Relaxed structures from a DFT study of O on Se's site in free-standing monolayer WSSe (Janus 2H)

They can include metastable forms and reference structures, such as a clean host or a free molecule. Learned potentials proposed many of the starting structures, and made any amorphous part.

A slab (OS36Se35W36, charge +2, net moment 2 μB), relaxed in r2SCAN+rVV10:
108
Lattice="19.4011 0 0 -9.7005 16.8018 0 0 0 19" pbc="T T F"
Se 3.139 1.872 7.832
Se 6.438 1.863 7.774
Se 9.699 1.867 7.761
Se 12.967 1.867 7.772
Se 16.267 1.87 7.83
Se -1.57 4.58 7.83
Se 1.572 4.577 7.829
Se 4.824 4.653 7.777
Se 8.078 4.664 7.757
Se 11.326 4.66 7.756
Se 14.574 4.654 7.776
Se -3.217 7.439 7.773
Se -0.002 7.429 7.79
Se 3.22 7.442 7.774
Se 6.46 7.46 7.757
Se 9.699 7.468 7.753
Se 12.944 7.464 7.756
Se -4.851 10.268 7.761
Se -1.613 10.258 7.767
Se 1.616 10.254 7.767
Se 4.848 10.268 7.761
Se 8.086 10.277 7.756
Se 11.318 10.274 7.757
Se -6.479 13.095 7.774
Se -3.242 13.072 7.768
Se -0.002 13.068 7.764
Se 3.245 13.075 7.766
Se 6.483 13.092 7.773
Se 9.7 13.097 7.777
Se -8.135 15.947 7.832
Se -4.884 15.887 7.79
Se -1.625 15.874 7.768
Se 1.627 15.87 7.766
Se 4.882 15.888 7.79
Se 8.139 15.952 7.828
O -0.004 1.868 8.525
W 3.215 0.01 9.522
W 9.705 0.002 9.461
W 12.94 0.004 9.473
W 16.188 0.006 9.519
W 4.833 2.8 9.486
W 8.074 2.801 9.459
W 11.325 2.794 9.458
W 14.578 2.8 9.485
W -3.221 5.577 9.485
W 0.005 5.58 9.52
W 3.217 5.583 9.486
W 6.461 5.592 9.46
W 9.705 5.6 9.452
W 12.937 5.599 9.459
W -4.841 8.396 9.459
W -1.617 8.393 9.474
W 1.613 8.386 9.474
W 4.851 8.396 9.459
W 8.079 8.403 9.452
W 11.32 8.397 9.452
W -6.473 11.209 9.459
W -3.234 11.195 9.462
W 0.005 11.2 9.463
W 3.231 11.203 9.461
W 6.471 11.203 9.458
W 9.704 11.21 9.46
W -8.092 14.016 9.486
W -4.853 14.012 9.475
W -1.622 14.005 9.464
W 1.62 13.998 9.463
W 4.861 14.01 9.473
W 8.091 14.024 9.485
W -3.244 16.798 9.475
W 0.003 0.106 9.584
W 1.526 2.744 9.584
W -1.532 2.751 9.587
S 3.233 1.882 11.048
S 6.467 1.867 10.998
S 9.699 1.871 10.985
S 12.94 1.872 10.996
S 16.17 1.876 11.05
S -1.625 4.66 11.05
S 1.628 4.654 11.049
S 4.852 4.67 11.003
S 8.088 4.67 10.983
S 11.318 4.664 10.983
S 14.543 4.67 11.001
S -3.235 7.459 10.997
S -0.003 7.474 11.017
S 3.24 7.465 10.997
S 6.47 7.464 10.984
S 9.698 7.468 10.978
S 12.936 7.469 10.983
S -4.856 10.266 10.985
S -1.615 10.27 10.993
S 1.62 10.264 10.993
S 4.851 10.267 10.984
S 8.088 10.267 10.984
S 11.317 10.262 10.983
S -6.468 13.068 10.998
S -3.233 13.062 10.993
S -0.002 13.069 10.99
S 3.237 13.068 10.992
S 6.473 13.064 10.996
S 9.698 13.064 11.003
S -8.096 15.86 11.048
S -4.847 15.866 11.02
S -1.612 15.871 10.993
S 1.617 15.865 10.992
S 4.843 15.867 11.015
S 8.1 15.865 11.048
S -0.002 1.867 11.247

A slab (OS36Se35W36, charge +1, net moment 1 μB), relaxed in r2SCAN+rVV10:
108
Lattice="19.4011 0 0 -9.7005 16.8018 0 0 0 19" pbc="T T F"
Se 9.701 7.466 7.749
Se 3.137 1.871 7.836
Se 6.438 1.864 7.775
Se 9.701 1.864 7.761
Se 12.967 1.866 7.776
Se 16.269 1.869 7.835
Se -1.57 4.58 7.836
Se 1.573 4.579 7.836
Se 4.824 4.65 7.779
Se 8.076 4.662 7.755
Se 11.328 4.66 7.755
Se 14.577 4.651 7.779
Se -3.215 7.438 7.776
Se -0.001 7.426 7.794
Se 3.218 7.441 7.775
Se 6.461 7.461 7.755
Se 12.944 7.463 7.755
Se -4.849 10.267 7.761
Se -1.615 10.256 7.769
Se 1.617 10.254 7.77
Se 4.849 10.267 7.761
Se 8.085 10.278 7.755
Se 11.32 10.276 7.755
Se -6.482 13.096 7.776
Se -3.241 13.073 7.769
Se 0 13.066 7.766
Se 3.244 13.075 7.769
Se 6.484 13.095 7.776
Se 9.701 13.097 7.778
Se -8.135 15.95 7.836
Se -4.885 15.886 7.794
Se -1.627 15.873 7.77
Se 1.63 15.871 7.769
Se 4.885 15.887 7.793
Se 8.138 15.952 7.835
O -0.001 1.865 8.531
W 9.705 5.596 9.447
W 8.084 8.404 9.447
W 11.317 8.399 9.447
W 3.217 0.012 9.526
W 6.455 -0.001 9.476
W 9.705 -0.001 9.461
W 12.945 0.004 9.476
W 16.183 0.008 9.524
W 4.833 2.796 9.488
W 8.078 2.802 9.458
W 11.322 2.797 9.458
W 14.579 2.797 9.488
W 0.004 5.578 9.526
W 3.222 5.585 9.488
W 6.459 5.594 9.458
W 12.94 5.599 9.458
W 16.177 5.578 9.488
W -4.842 8.393 9.458
W -1.613 8.394 9.476
W 1.612 8.388 9.476
W 4.85 8.393 9.458
W -6.469 11.21 9.458
W -3.236 11.198 9.461
W 0.004 11.196 9.464
W 3.236 11.203 9.461
W 6.468 11.205 9.457
W 9.704 11.205 9.458
W -4.853 14.006 9.476
W -1.618 14.004 9.464
W 1.617 14 9.464
W 4.861 14.006 9.476
W 8.096 14.025 9.488
W 11.304 14.019 9.488
W 0.003 0.099 9.591
W 1.524 2.745 9.589
W -1.528 2.752 9.591
S 6.469 1.87 10.997
S 9.701 1.869 10.983
S 12.936 1.872 10.996
S 4.857 4.669 11.003
S 8.087 4.67 10.979
S 11.317 4.668 10.98
S 14.544 4.67 11.003
S -3.236 7.463 10.997
S 0 7.474 11.019
S 3.239 7.465 10.997
S 6.473 7.467 10.979
S 9.701 7.466 10.972
S 12.932 7.468 10.98
S -4.854 10.264 10.983
S -1.618 10.269 10.992
S 1.621 10.267 10.991
S 4.854 10.264 10.983
S 8.086 10.265 10.98
S 11.318 10.263 10.979
S -6.471 13.066 10.997
S -3.231 13.064 10.992
S 0 13.066 10.99
S 3.235 13.066 10.992
S 6.474 13.065 10.996
S 9.7 13.058 11.003
S -4.844 15.862 11.019
S -1.614 15.87 10.992
S 1.617 15.868 10.992
S 4.844 15.863 11.019
S 3.233 1.881 11.051
S 16.17 1.878 11.053
S -1.628 4.66 11.053
S 1.63 4.657 11.051
S -8.094 15.86 11.053
S 8.096 15.862 11.053
S -0.001 1.865 11.251

A slab (OS36Se35W36), relaxed in r2SCAN+rVV10:
108
Lattice="19.4011 0 0 -9.7005 16.8018 0 0 0 19" pbc="T T F"
Se 3.141 1.871 7.83
Se 6.439 1.867 7.781
Se 9.7 1.866 7.771
Se 12.963 1.867 7.778
Se 16.265 1.871 7.826
Se -1.572 4.582 7.826
Se 1.575 4.582 7.828
Se 4.83 4.655 7.782
Se 8.078 4.663 7.768
Se 11.324 4.663 7.766
Se 14.572 4.655 7.779
Se -3.22 7.443 7.779
Se 0 7.431 7.795
Se 3.22 7.442 7.78
Se 6.461 7.463 7.767
Se 9.701 7.467 7.764
Se 12.94 7.464 7.767
Se -4.85 10.268 7.771
Se -1.616 10.258 7.776
Se 1.616 10.257 7.776
Se 4.85 10.267 7.77
Se 8.084 10.274 7.767
Se 11.318 10.275 7.767
Se -6.48 13.092 7.781
Se -3.242 13.074 7.778
Se 0 13.068 7.774
Se 3.242 13.073 7.775
Se 6.482 13.092 7.778
Se 9.702 13.092 7.78
Se -8.132 15.947 7.829
Se -4.881 15.886 7.797
Se -1.626 15.872 7.777
Se 1.626 15.872 7.775
Se 4.882 15.886 7.793
Se 8.138 15.948 7.826
O 0.003 1.867 8.51
W 3.217 0.01 9.521
W 6.458 0.003 9.481
W 9.701 0.001 9.469
W 12.945 0.003 9.477
W 16.187 0.01 9.517
W 4.828 2.801 9.488
W 8.077 2.799 9.467
W 11.326 2.799 9.465
W 14.576 2.799 9.483
W -3.221 5.58 9.484
W 0 5.579 9.519
W 3.223 5.58 9.487
W 6.462 5.597 9.468
W 9.701 5.599 9.462
W 12.94 5.597 9.466
W -4.845 8.394 9.466
W -1.614 8.39 9.479
W 1.614 8.39 9.479
W 4.846 8.395 9.466
W 8.083 8.401 9.462
W 11.319 8.401 9.461
W -6.469 11.208 9.467
W -3.234 11.2 9.47
W 0 11.198 9.471
W 3.235 11.2 9.468
W 6.47 11.208 9.465
W 9.7 11.207 9.467
W -8.095 14.021 9.487
W -4.858 14.009 9.481
W -1.619 14.003 9.472
W 1.62 14.003 9.47
W 4.859 14.009 9.477
W 8.097 14.021 9.485
W 0.002 0.102 9.577
W -1.527 2.749 9.577
W 1.529 2.749 9.579
S 6.463 1.872 11.006
S 9.702 1.87 10.994
S 12.941 1.871 11.002
S 16.173 1.879 11.047
S -1.627 4.655 11.048
S 1.626 4.655 11.049
S 4.854 4.669 11.01
S 8.085 4.668 10.994
S 11.319 4.667 10.992
S 14.55 4.667 11.006
S -3.235 7.459 11.003
S 0 7.47 11.022
S 3.236 7.461 11.004
S 6.468 7.467 10.993
S 9.701 7.467 10.99
S 12.934 7.466 10.992
S -4.853 10.265 10.995
S -1.618 10.266 11.001
S 1.619 10.267 11
S 4.854 10.266 10.994
S 8.084 10.268 10.992
S 11.317 10.267 10.993
S -6.474 13.069 11.006
S -3.235 13.066 11.002
S 0.001 13.068 10.999
S 3.236 13.067 10.999
S 6.474 13.07 11.002
S 9.7 13.065 11.009
S -8.098 15.865 11.049
S -4.846 15.866 11.024
S -1.615 15.87 11.002
S 1.618 15.87 10.999
S 4.849 15.867 11.019
S 8.1 15.865 11.047
S 3.229 1.881 11.051
S 0.001 1.866 11.236

A slab (OS36Se35W36), relaxed in HSE06:
108
Lattice="19.3317 0 0 -9.6658 16.7417 0 0 0 19" pbc="T T F"
Se 3.131 1.864 7.84
Se 6.414 1.861 7.79
Se 9.665 1.86 7.777
Se 12.917 1.861 7.784
Se 16.204 1.865 7.834
Se -1.568 4.569 7.835
Se 1.57 4.568 7.838
Se 4.811 4.637 7.79
Se 8.047 4.646 7.773
Se 11.283 4.647 7.771
Se 14.52 4.638 7.785
Se -3.208 7.415 7.786
Se 0 7.404 7.803
Se 3.208 7.414 7.787
Se 6.437 7.436 7.773
Se 9.666 7.44 7.768
Se 12.894 7.437 7.771
Se -4.833 10.232 7.777
Se -1.611 10.22 7.783
Se 1.609 10.219 7.782
Se 4.833 10.23 7.775
Se 8.055 10.238 7.771
Se 11.277 10.239 7.772
Se -6.459 13.047 7.789
Se -3.232 13.028 7.785
Se -0.001 13.021 7.78
Se 3.231 13.027 7.781
Se 6.46 13.046 7.785
Se 9.667 13.046 7.787
Se -4.865 15.83 7.806
Se -1.622 15.817 7.785
Se 1.62 15.817 7.782
Se 4.865 15.83 7.8
Se -8.102 15.889 7.839
Se 8.108 15.889 7.835
O 0.001 1.86 8.522
W 3.206 0.01 9.527
W 6.433 0.003 9.485
W 9.666 0.002 9.47
W 12.899 0.003 9.479
W 16.128 0.01 9.52
W 4.811 2.792 9.493
W 8.048 2.79 9.469
W 11.285 2.789 9.466
W 14.523 2.791 9.486
W -3.212 5.56 9.488
W 0 5.561 9.523
W 3.212 5.56 9.491
W 6.439 5.577 9.469
W 9.666 5.579 9.461
W 12.894 5.577 9.466
W -4.829 8.365 9.467
W -1.609 8.36 9.481
W 1.608 8.36 9.481
W 4.829 8.365 9.467
W 8.054 8.371 9.461
W 11.278 8.371 9.461
W -6.447 11.168 9.468
W -3.224 11.16 9.471
W -0.001 11.158 9.472
W 3.223 11.16 9.469
W 6.447 11.167 9.466
W 9.665 11.167 9.467
W -8.068 13.97 9.491
W -4.841 13.959 9.484
W -1.614 13.953 9.474
W 1.613 13.953 9.471
W 4.841 13.959 9.479
W 8.068 13.97 9.488
W 0.001 0.1 9.581
W -1.524 2.74 9.58
W 1.525 2.74 9.583
S 6.441 1.866 11.006
S 9.668 1.864 10.991
S 12.893 1.865 11
S 16.114 1.874 11.046
S -1.622 4.639 11.048
S 1.62 4.64 11.05
S 4.837 4.654 11.01
S 8.056 4.652 10.991
S 11.278 4.651 10.988
S 14.495 4.652 11.005
S -3.225 7.433 11.002
S -0.001 7.445 11.021
S 3.224 7.435 11.003
S 6.445 7.441 10.99
S 9.666 7.441 10.985
S 12.887 7.44 10.988
S -4.837 10.228 10.992
S -1.613 10.23 10.998
S 1.613 10.23 10.997
S 4.836 10.23 10.99
S 8.055 10.23 10.989
S 11.275 10.23 10.989
S -6.451 13.021 11.004
S -3.224 13.019 11
S 0.001 13.021 10.996
S 3.224 13.02 10.996
S 6.45 13.022 11
S 9.665 13.016 11.008
S -4.829 15.809 11.025
S -1.609 15.814 11
S 1.612 15.814 10.996
S 4.83 15.81 11.018
S 8.069 15.808 11.047
S 3.218 1.875 11.052
S -8.07 15.808 11.051
S 0 1.86 11.232

A slab (OS36Se35W36, charge -1, net moment 1 μB), relaxed in r2SCAN+rVV10:
108
Lattice="19.4011 0 0 -9.7005 16.8018 0 0 0 19" pbc="T T F"
Se 3.135 1.872 7.837
Se 6.436 1.866 7.777
Se 9.702 1.865 7.764
Se 12.967 1.865 7.777
Se 16.268 1.872 7.837
Se -1.572 4.58 7.839
Se 1.572 4.578 7.836
Se 4.826 4.652 7.782
Se 8.077 4.661 7.759
Se 11.327 4.661 7.759
Se 14.577 4.653 7.78
Se -3.216 7.441 7.776
Se 0.001 7.427 7.797
Se 3.218 7.439 7.777
Se 6.459 7.463 7.759
Se 9.701 7.467 7.751
Se 12.943 7.463 7.758
Se -4.848 10.269 7.766
Se -1.614 10.256 7.773
Se 1.616 10.255 7.773
Se 4.85 10.269 7.764
Se 8.084 10.278 7.759
Se 11.319 10.277 7.759
Se -6.481 13.096 7.777
Se -3.242 13.075 7.773
Se 0.001 13.068 7.769
Se 3.244 13.075 7.772
Se 6.484 13.096 7.777
Se 9.703 13.097 7.78
Se -8.135 15.949 7.84
Se -4.884 15.888 7.798
Se -1.627 15.873 7.773
Se 1.629 15.872 7.772
Se 4.888 15.889 7.798
Se 8.141 15.951 7.838
O 0 1.867 8.524
W 9.702 5.601 9.448
W 8.085 8.4 9.448
W 11.318 8.4 9.447
W 3.219 0.012 9.526
W 6.458 0.004 9.475
W 9.703 0.002 9.462
W 12.944 0.004 9.476
W 16.189 0.011 9.524
W 4.829 2.797 9.487
W 8.077 2.797 9.458
W 11.326 2.797 9.457
W 14.573 2.799 9.486
W -3.223 5.584 9.486
W 0.002 5.581 9.526
W 3.22 5.581 9.487
W 6.463 5.598 9.457
W 12.941 5.598 9.458
W -4.843 8.393 9.458
W -1.616 8.39 9.476
W 1.616 8.389 9.475
W 4.845 8.395 9.458
W -6.469 11.21 9.458
W -3.232 11.201 9.461
W 0.001 11.2 9.465
W 3.237 11.201 9.462
W 6.47 11.209 9.457
W 9.702 11.208 9.459
W -8.092 14.017 9.487
W -4.858 14.007 9.477
W -1.616 14.001 9.465
W 1.619 14.002 9.463
W 4.86 14.007 9.476
W 8.096 14.019 9.487
W 0.002 0.104 9.591
W -1.527 2.748 9.591
W 1.527 2.748 9.589
S 6.467 1.872 10.999
S 9.703 1.871 10.983
S 12.936 1.872 10.998
S 4.857 4.671 11.001
S 8.086 4.668 10.979
S 11.317 4.667 10.978
S 14.546 4.671 11.002
S -3.236 7.463 10.999
S 0.001 7.476 11.019
S 3.237 7.463 10.998
S 6.47 7.467 10.979
S 9.702 7.468 10.973
S 12.932 7.468 10.979
S -4.852 10.266 10.982
S -1.618 10.268 10.992
S 1.62 10.267 10.991
S 4.855 10.266 10.983
S 8.084 10.265 10.979
S 11.318 10.264 10.979
S -6.471 13.066 11
S -3.232 13.065 10.992
S 0.002 13.068 10.991
S 3.235 13.066 10.992
S 6.474 13.066 10.999
S 9.702 13.061 11.003
S -4.841 15.864 11.02
S -1.614 15.87 10.991
S 1.617 15.868 10.992
S 4.847 15.866 11.017
S 3.233 1.883 11.053
S 16.169 1.879 11.051
S -1.63 4.662 11.051
S 1.63 4.658 11.052
S -8.093 15.859 11.051
S 8.098 15.861 11.051
S 0.001 1.867 11.249

A slab (OS36Se35W36, charge -2), relaxed in r2SCAN+rVV10:
108
Lattice="19.4011 0 0 -9.7005 16.8018 0 0 0 19" pbc="T T F"
Se 9.698 7.467 7.745
Se 3.13 1.873 7.842
Se 6.431 1.865 7.774
Se 9.697 1.865 7.765
Se 12.964 1.865 7.773
Se 16.265 1.873 7.842
Se -1.575 4.576 7.843
Se 1.57 4.576 7.842
Se 4.82 4.651 7.783
Se 8.073 4.66 7.759
Se 11.322 4.66 7.759
Se 14.575 4.651 7.782
Se -3.219 7.438 7.774
Se -0.003 7.424 7.801
Se 3.213 7.438 7.774
Se 6.455 7.462 7.759
Se 12.941 7.462 7.759
Se -4.852 10.268 7.766
Se -1.617 10.254 7.775
Se 1.611 10.254 7.775
Se 4.846 10.268 7.765
Se 8.08 10.277 7.759
Se 11.316 10.277 7.759
Se -6.486 13.096 7.773
Se -3.247 13.076 7.775
Se -0.003 13.067 7.766
Se 3.241 13.076 7.775
Se 6.48 13.097 7.773
Se 9.698 13.099 7.782
Se -4.891 15.889 7.801
Se -1.633 15.872 7.775
Se 1.627 15.872 7.774
Se 4.884 15.889 7.801
Se -8.143 15.951 7.842
Se 8.137 15.951 7.842
O -0.003 1.867 8.529
W 9.697 5.606 9.444
W 8.086 8.396 9.444
W 11.309 8.397 9.444
W 3.213 0.01 9.527
W 6.453 0.01 9.475
W 9.698 0 9.461
W 12.941 0.009 9.475
W 16.183 0.009 9.527
W 4.832 2.795 9.485
W 8.067 2.795 9.455
W 11.328 2.794 9.455
W 14.563 2.795 9.485
W -3.226 5.588 9.486
W -0.003 5.579 9.527
W 3.219 5.589 9.485
W 6.459 5.597 9.456
W 12.937 5.596 9.456
W -4.842 8.39 9.455
W -1.624 8.386 9.475
W 1.618 8.385 9.475
W 4.836 8.391 9.455
W -6.473 11.215 9.455
W -3.237 11.2 9.461
W -0.004 11.205 9.463
W 3.232 11.2 9.46
W 6.466 11.215 9.455
W 9.698 11.207 9.456
W -8.091 14.016 9.485
W -4.868 14.004 9.475
W -1.616 13.998 9.463
W 1.61 13.999 9.463
W 4.861 14.004 9.475
W 8.085 14.017 9.485
W -0.003 0.109 9.594
W -1.525 2.744 9.595
W 1.52 2.745 9.595
S 3.233 1.881 11.05
S 6.464 1.872 10.998
S 9.698 1.871 10.977
S 12.932 1.871 10.998
S 16.162 1.881 11.05
S -1.634 4.661 11.05
S 1.628 4.661 11.05
S 4.854 4.67 10.997
S 8.084 4.668 10.972
S 11.311 4.668 10.972
S 14.541 4.67 10.997
S -3.241 7.464 10.998
S -0.003 7.475 11.015
S 3.235 7.464 10.998
S 6.467 7.469 10.972
S 9.698 7.467 10.971
S 12.928 7.468 10.972
S -4.858 10.264 10.977
S -1.621 10.267 10.987
S 1.615 10.267 10.986
S 4.852 10.264 10.977
S 8.08 10.264 10.972
S 11.315 10.264 10.972
S -6.475 13.065 10.998
S -3.237 13.066 10.987
S -0.003 13.067 10.99
S 3.231 13.066 10.986
S 6.469 13.065 10.998
S 9.697 13.06 10.997
S -8.099 15.858 11.049
S -4.846 15.863 11.015
S -1.619 15.869 10.986
S 1.613 15.869 10.987
S 4.84 15.863 11.015
S 8.093 15.858 11.05
S -0.003 1.866 11.255

A slab (OS36Se35W36, charge -2), relaxed in r2SCAN+rVV10:
108
Lattice="19.4011 0 0 -9.7005 16.8018 0 0 0 19" pbc="T T F"
Se 9.701 7.468 7.743
Se 3.134 1.875 7.844
Se 6.434 1.866 7.773
Se 9.701 1.867 7.765
Se 12.968 1.866 7.772
Se 16.268 1.875 7.843
Se -1.572 4.577 7.843
Se 1.574 4.577 7.843
Se 4.824 4.652 7.782
Se 8.076 4.662 7.758
Se 11.326 4.662 7.758
Se 14.578 4.652 7.782
Se -3.216 7.44 7.772
Se 0.001 7.425 7.8
Se 3.217 7.44 7.772
Se 6.458 7.465 7.758
Se 12.944 7.465 7.758
Se -4.848 10.269 7.764
Se -1.614 10.255 7.774
Se 1.615 10.255 7.773
Se 4.85 10.269 7.764
Se 8.083 10.279 7.759
Se 11.32 10.279 7.759
Se -6.482 13.098 7.774
Se -3.243 13.078 7.775
Se 0.001 13.069 7.764
Se 3.245 13.078 7.774
Se 6.483 13.098 7.773
Se 9.701 13.101 7.784
Se -4.887 15.891 7.801
Se -1.629 15.874 7.775
Se 1.631 15.874 7.774
Se 4.888 15.891 7.8
Se -8.139 15.954 7.844
Se 8.141 15.953 7.843
O 0 1.867 8.529
W 9.701 5.609 9.443
W 8.091 8.398 9.443
W 11.311 8.398 9.444
W 3.217 0.01 9.528
W 6.457 0.012 9.475
W 9.701 0.001 9.46
W 12.946 0.012 9.475
W 16.185 0.01 9.527
W 4.837 2.798 9.486
W 8.069 2.796 9.455
W 11.333 2.796 9.455
W 14.565 2.798 9.485
W -3.223 5.591 9.485
W 0.001 5.58 9.527
W 3.225 5.591 9.485
W 6.462 5.598 9.455
W 12.94 5.598 9.455
W -4.837 8.393 9.454
W -1.621 8.388 9.475
W 1.623 8.388 9.474
W 4.839 8.393 9.454
W -6.468 11.217 9.455
W -3.234 11.2 9.46
W 0.001 11.207 9.462
W 3.235 11.2 9.459
W 6.469 11.217 9.455
W 9.701 11.208 9.456
W -8.086 14.019 9.487
W -4.865 14.007 9.475
W -1.611 14 9.463
W 1.613 14 9.462
W 4.866 14.007 9.474
W 8.087 14.019 9.486
W 0 0.11 9.596
W -1.521 2.746 9.595
W 1.523 2.746 9.597
S 6.468 1.873 10.999
S 9.701 1.874 10.975
S 12.934 1.873 10.999
S -1.631 4.663 11.05
S 4.858 4.673 10.998
S 8.088 4.67 10.971
S 11.314 4.67 10.971
S 14.544 4.672 10.997
S -3.238 7.466 10.998
S 0.001 7.478 11.014
S 3.239 7.466 10.998
S 6.47 7.471 10.971
S 9.701 7.468 10.971
S 12.932 7.471 10.971
S -4.854 10.266 10.977
S -1.617 10.269 10.986
S 1.619 10.269 10.986
S 4.855 10.266 10.976
S 8.083 10.265 10.971
S 11.319 10.265 10.972
S -6.47 13.066 10.999
S -3.233 13.068 10.986
S 0.001 13.069 10.99
S 3.235 13.068 10.985
S 6.471 13.066 10.999
S 9.701 13.061 10.997
S -4.841 15.864 11.016
S -1.615 15.87 10.986
S 1.617 15.87 10.986
S 4.843 15.864 11.015
S 3.238 1.883 11.051
S 16.164 1.883 11.05
S 1.632 4.663 11.05
S -8.095 15.86 11.052
S 8.096 15.859 11.052
S 0.001 1.868 11.257

A slab (OS36Se35W36), relaxed in rev-vdW-DF2:
108
Lattice="19.4273 0 0 -9.7137 16.8245 0 0 0 19" pbc="T T F"
Se 8.086 4.668 7.747
Se 11.34 4.668 7.746
Se 6.467 7.472 7.747
Se 9.713 7.478 7.741
Se 12.959 7.473 7.746
Se 8.094 10.291 7.746
Se 11.332 10.292 7.747
Se 3.143 1.874 7.823
Se 6.444 1.869 7.767
Se 9.713 1.868 7.753
Se 12.983 1.869 7.763
Se 16.287 1.874 7.819
Se -1.574 4.588 7.82
Se 1.575 4.588 7.822
Se 4.832 4.659 7.768
Se 14.595 4.659 7.765
Se 0 7.438 7.784
Se -3.222 7.451 7.765
Se 3.221 7.45 7.766
Se -4.856 10.283 7.753
Se -1.618 10.27 7.761
Se 1.617 10.27 7.761
Se 4.855 10.282 7.752
Se -6.491 13.114 7.767
Se -3.248 13.093 7.762
Se -0.001 13.086 7.759
Se 3.247 13.093 7.76
Se 6.491 13.113 7.764
Se 9.714 13.114 7.767
Se -4.891 15.91 7.786
Se -1.631 15.895 7.762
Se 1.629 15.895 7.76
Se 4.891 15.909 7.782
Se -8.144 15.97 7.823
Se 8.149 15.971 7.82
O 0.002 1.869 8.514
W 3.221 0.009 9.532
W 6.465 0.003 9.485
W 9.714 0.002 9.47
W 12.962 0.003 9.481
W 16.207 0.01 9.527
W 4.834 2.805 9.494
W 8.087 2.804 9.466
W 11.34 2.803 9.464
W 14.594 2.803 9.489
W -3.227 5.588 9.49
W -0.001 5.589 9.529
W 3.226 5.588 9.493
W 6.47 5.605 9.466
W 9.714 5.607 9.456
W 12.957 5.605 9.464
W -4.853 8.406 9.465
W -1.617 8.402 9.482
W 1.616 8.401 9.483
W 4.852 8.406 9.465
W 8.093 8.413 9.456
W 11.333 8.413 9.456
W -6.479 11.223 9.466
W -3.24 11.215 9.47
W -0.001 11.213 9.472
W 3.239 11.216 9.469
W 6.478 11.223 9.464
W 9.713 11.223 9.465
W -8.106 14.04 9.493
W -4.865 14.028 9.485
W -1.622 14.022 9.473
W 1.621 14.022 9.472
W 4.865 14.028 9.481
W 8.106 14.04 9.491
W 0.001 0.1 9.59
W -1.532 2.754 9.589
W 1.533 2.754 9.591
S 6.474 1.876 11.02
S 9.714 1.874 11.005
S 12.955 1.875 11.017
S 4.862 4.678 11.025
S 8.096 4.676 11.002
S 11.332 4.675 11.001
S 14.565 4.676 11.021
S -3.243 7.472 11.018
S -0.001 7.484 11.039
S 3.241 7.473 11.019
S 6.478 7.478 11.002
S 9.713 7.478 10.995
S 12.949 7.477 11.001
S -4.861 10.279 11.005
S -1.622 10.281 11.014
S 1.621 10.282 11.013
S 4.861 10.28 11.004
S 8.095 10.28 11.001
S 11.331 10.279 11.001
S -6.482 13.084 11.02
S -3.239 13.083 11.015
S 0 13.086 11.011
S 3.239 13.084 11.012
S 6.482 13.085 11.017
S 9.712 13.079 11.024
S -4.851 15.886 11.042
S -1.617 15.892 11.015
S 1.619 15.892 11.012
S 4.852 15.887 11.037
S 3.237 1.884 11.072
S 16.19 1.882 11.068
S -1.631 4.666 11.07
S 1.63 4.666 11.07
S -8.107 15.884 11.071
S 8.108 15.884 11.068
S 0.001 1.869 11.259
